Relaxed crystal structures

LiCa6Ni3O12 (R32), relaxed in r2SCAN:
{"group": "R32", "cell": {"a": 9.001, "c": 10.445}, "sites": [["Ni", "3a", 0, 0, 0], ["Li", "3b", 0, 0, 0.5], ["Ni", "6c", 0, 0, 0.2509], ["Ca", "9d", 0.3708, 0, 0], ["Ca", "9e", 0.6389, 0, 0.5], ["O", "18f", 0.1735, 0.023, 0.8646], ["O", "18f", 0.8216, 0.9751, 0.6471]]}

NaNi3Te2O12 (P-3), relaxed in r2SCAN:
{"group": "P-3", "cell": {"a": 4.944, "c": 9.413}, "sites": [["Ni", "1a", 0, 0, 0], ["Na", "1b", 0, 0, 0.5], ["Ni", "2d", "1/3", "2/3", 0.2265], ["Te", "2d", "1/3", "2/3", 0.7703], ["O", "6g", 0.3384, 0.9925, 0.1177], ["O", "6g", 0.6168, 0.9865, 0.3379]]}

Ba2NiSbO6 (R-3m), relaxed in r2SCAN:
{"group": "R-3m", "cell": {"a": 5.8, "c": 28.923}, "sites": [["Ni", "3a", 0, 0, 0], ["Ni", "3b", 0, 0, 0.5], ["Sb", "6c", 0, 0, 0.4096], ["Ba", "6c", 0, 0, 0.1279], ["Ba", "6c", 0, 0, 0.2909], ["O", "18h", 0.1679, 0.8321, 0.0421], ["O", "18h", 0.4796, 0.5204, 0.1258]]}

KBa3Ni2Sb2O12 (R3m), relaxed in r2SCAN:
{"group": "R3m", "cell": {"a": 5.741, "c": 28.44}, "sites": [["Ni", "3a", 0, 0, 0], ["Ni", "3a", 0, 0, 0.5004], ["Sb", "3a", 0, 0, 0.4081], ["Sb", "3a", 0, 0, 0.5927], ["Ba", "3a", 0, 0, 0.1299], ["Ba", "3a", 0, 0, 0.8755], ["K", "3a", 0, 0, 0.2888], ["Ba", "3a", 0, 0, 0.7106], ["O", "9b", 0.1608, 0.8392, 0.0426], ["O", "9b", 0.8352, 0.1648, 0.9608], ["O", "9b", 0.4806, 0.5194, 0.1251], ["O", "9b", 0.5209, 0.4791, 0.8753]]}

LiCa12Ni5Al2O24 (R32), relaxed in r2SCAN:
{"group": "R32", "cell": {"a": 9.086, "c": 20.714}, "sites": [["Ni", "3a", 0, 0, 0], ["Al", "6c", 0, 0, 0.1231], ["Ni", "6c", 0, 0, 0.248], ["Ni", "6c", 0, 0, 0.3747], ["Li", "3b", 0, 0, 0.5], ["Ca", "9d", 0.6418, 0, 0], ["Ca", "9e", 0.6387, 0, 0.5], ["Ca", "18f", 0.3523, -0.0169, 0.249], ["O", "18f", 0.8764, 0.0544, 0.0626], ["O", "18f", 0.1462, 0.9653, 0.1775], ["O", "18f", 0.1681, 0.0161, 0.3185], ["O", "18f", 0.8247, 0.9887, 0.4267]]}

LiCa6NiGe2O12 (R32), relaxed in r2SCAN:
{"group": "R32", "cell": {"a": 9.138, "c": 10.505}, "sites": [["Ni", "3a", 0, 0, 0], ["Li", "3b", 0, 0, 0.5], ["Ge", "6c", 0, 0, 0.2562], ["Ca", "9d", 0.3615, 0, 0], ["Ca", "9e", 0.6446, 0, 0.5], ["O", "18f", 0.1723, 0.0222, 0.8648], ["O", "18f", 0.819, 0.974, 0.6475]]}

LaNi3Sb2O12 (P-3), relaxed in r2SCAN:
{"group": "P-3", "cell": {"a": 5.01, "c": 9.409}, "sites": [["Ni", "1a", 0, 0, 0], ["La", "1b", 0, 0, 0.5], ["Ni", "2d", "1/3", "2/3", 0.2261], ["Sb", "2d", "1/3", "2/3", 0.7843], ["O", "6g", 0.3234, 0.9775, 0.1163], ["O", "6g", 0.6082, 0.9877, 0.3392]]}

K2Ni2(PO4)3 (P212121), relaxed in r2SCAN:
{"group": "P2_12_12_1", "cell": {"a": 9.499, "b": 9.538, "c": 9.694}, "sites": [["K", "4a", 0.032, 0.0397, 0.4456], ["K", "4a", 0.1918, 0.308, 0.8068], ["Ni", "4a", 0.1162, 0.8955, 0.0932], ["Ni", "4a", 0.16, 0.6592, 0.6593], ["P", "4a", 0.0364, 0.2022, 0.1146], ["P", "4a", 0.1222, 0.9704, 0.7818], ["P", "4a", 0.2014, 0.3795, 0.4626], ["O", "4a", 0.0231, 0.0484, 0.164], ["O", "4a", 0.0281, 0.7289, 0.5305], ["O", "4a", 0.0296, 0.5297, 0.7368], ["O", "4a", 0.041, 0.7906, 0.2818], ["O", "4a", 0.0503, 0.3279, 0.4877], ["O", "4a", 0.0981, 0.8094, 0.765], ["O", "4a", 0.1847, 0.9955, 0.9233], ["O", "4a", 0.195, 0.2319, 0.088], ["O", "4a", 0.1991, 0.7203, 0.0369], ["O", "4a", 0.2075, 0.0466, 0.6708], ["O", "4a", 0.2246, 0.4022, 0.3056], ["O", "4a", 0.2311, 0.5251, 0.5284]]}

LiCa6Ni3O12 (C2), relaxed in r2SCAN:
{"group": "C2", "cell": {"a": 8.69, "b": 9.02, "c": 6.249, "beta": 92.78}, "sites": [["Ni", "2a", 0, 0.975, 0], ["Li", "2b", 0, 0.501, 0.5], ["Ni", "4c", 0.2499, 0.0052, 0.2517], ["Ca", "2a", 0, 0.3659, 0], ["Ca", "4c", 0.1871, 0.8154, 0.6262], ["Ca", "2b", 0, 0.144, 0.5], ["Ca", "4c", 0.8171, 0.6806, 0.8632], ["O", "4c", 0.8701, 0.1726, 0.8279], ["O", "4c", 0.9418, 0.9042, 0.719], ["O", "4c", 0.787, 0.9452, 0.0386], ["O", "4c", 0.6378, 0.8357, 0.6764], ["O", "4c", 0.5697, 0.1025, 0.8004], ["O", "4c", 0.7353, 0.0637, 0.4663]]}

NaCa6Ni3O12 (R32), relaxed in r2SCAN:
{"group": "R32", "cell": {"a": 9.011, "c": 10.686}, "sites": [["Ni", "3a", 0, 0, 0], ["Na", "3b", 0, 0, 0.5], ["Ni", "6c", 0, 0, 0.2463], ["Ca", "9d", 0.3696, 0, 0], ["Ca", "9e", 0.6385, 0, 0.5], ["O", "18f", 0.1741, 0.0238, 0.8665], ["O", "18f", 0.8186, 0.9746, 0.6553]]}

LiCa6NiMn2O12 (R32), relaxed in r2SCAN:
{"group": "R32", "cell": {"a": 9.082, "c": 10.473}, "sites": [["Ni", "3a", 0, 0, 0], ["Li", "3b", 0, 0, 0.5], ["Mn", "6c", 0, 0, 0.2545], ["Ca", "9d", 0.3655, 0, 0], ["Ca", "9e", 0.6408, 0, 0.5], ["O", "18f", 0.1737, 0.0222, 0.865], ["O", "18f", 0.8206, 0.9754, 0.6467]]}

Ca5YNi3O12 (C2), relaxed in r2SCAN:
{"group": "C2", "cell": {"a": 8.788, "b": 8.886, "c": 6.299, "beta": 91.57}, "sites": [["Ni", "2a", 0, 0, 0], ["Ni", "4c", 0.2469, -0.0088, 0.2509], ["Ca", "2a", 0, 0.3664, 0], ["Ca", "4c", 0.1817, 0.8054, 0.6331], ["Y", "2b", 0, 0.142, 0.5], ["Ca", "4c", 0.8292, 0.6699, 0.8496], ["O", "4c", 0.8816, 0.1578, 0.832], ["O", "4c", 0.9431, 0.8959, 0.7072], ["O", "4c", 0.7859, 0.9289, 0.0362], ["O", "4c", 0.6427, 0.8192, 0.68], ["O", "4c", 0.5804, 0.0947, 0.8167], ["O", "4c", 0.7533, 0.0586, 0.4728]]}

LiCa6Ni3O12 (R-3), relaxed in r2SCAN:
{"group": "R-3", "cell": {"a": 9.01, "c": 20.889}, "sites": [["Ni", "3a", 0, 0, 0], ["Ni", "6c", 0, 0, 0.1251], ["Ni", "6c", 0, 0, 0.2499], ["Li", "6c", 0, 0, 0.3759], ["Ni", "3b", 0, 0, 0.5], ["Ca", "18f", 0.3649, -0.0081, 0.1247], ["Ca", "18f", 0.635, -0.0065, 0.3749], ["O", "18f", 0.147, 0.9742, 0.0555], ["O", "18f", 0.1726, 0.0252, 0.1922], ["O", "18f", 0.8209, 0.9771, 0.3009], ["O", "18f", 0.8429, 0.0224, 0.4468]]}

LiCa6Ni3O12 (C2), relaxed in r2SCAN:
{"group": "C2", "cell": {"a": 8.7, "b": 9.122, "c": 6.34, "beta": 90.85}, "sites": [["Ni", "2a", 0, 0, 0], ["Ca", "2b", 0, 0.5017, 0.5], ["Ni", "4c", 0.2424, 0.0093, 0.2428], ["Ca", "2a", 0, 0.3701, 0], ["Ca", "4c", 0.1911, 0.821, 0.63], ["Li", "2b", 0, 0.1006, 0.5], ["Ca", "4c", 0.8105, 0.6886, 0.867], ["O", "4c", 0.8797, 0.1672, 0.8498], ["O", "4c", 0.9445, 0.9081, 0.7256], ["O", "4c", 0.7697, 0.9448, 0.0437], ["O", "4c", 0.6466, 0.8433, 0.6818], ["O", "4c", 0.5742, 0.1132, 0.8052], ["O", "4c", 0.7541, 0.073, 0.4761]]}

NaCa5MgNi3O12 (C2), relaxed in r2SCAN:
{"group": "C2", "cell": {"a": 8.686, "b": 9.038, "c": 6.256, "beta": 93.7}, "sites": [["Ni", "2a", 0, 0, 0], ["Mg", "2b", 0, 0.5052, 0.5], ["Ni", "4c", 0.251, 0.0087, 0.2475], ["Ca", "2a", 0, 0.373, 0], ["Ca", "4c", 0.1879, 0.8244, 0.6271], ["Na", "2b", 0, 0.1407, 0.5], ["Ca", "4c", 0.8107, 0.6883, 0.8643], ["O", "4c", 0.8733, 0.168, 0.8494], ["O", "4c", 0.937, 0.9069, 0.7222], ["O", "4c", 0.7719, 0.9438, 0.0404], ["O", "4c", 0.6305, 0.846, 0.6693], ["O", "4c", 0.5665, 0.1097, 0.7942], ["O", "4c", 0.7266, 0.0711, 0.4686]]}

Na2Ca4Ni3ScO12 (C2), relaxed in r2SCAN:
{"group": "C2", "cell": {"a": 8.665, "b": 9.096, "c": 6.303, "beta": 93.67}, "sites": [["Ni", "2a", 0, 0, 0], ["Sc", "2b", 0, 0.4951, 0.5], ["Ni", "4c", 0.2466, 0.9917, 0.2503], ["Ca", "2a", 0, 0.3643, 0], ["Ca", "4c", 0.1807, 0.8078, 0.6395], ["Ca", "2b", 0, 0.1222, 0.5], ["Na", "4c", 0.8209, 0.6812, 0.8722], ["O", "4c", 0.8787, 0.1551, 0.8301], ["O", "4c", 0.9396, 0.897, 0.7059], ["O", "4c", 0.7839, 0.9315, 0.0328], ["O", "4c", 0.6287, 0.8301, 0.6624], ["O", "4c", 0.5677, 0.0894, 0.7916], ["O", "4c", 0.7306, 0.0553, 0.4662]]}
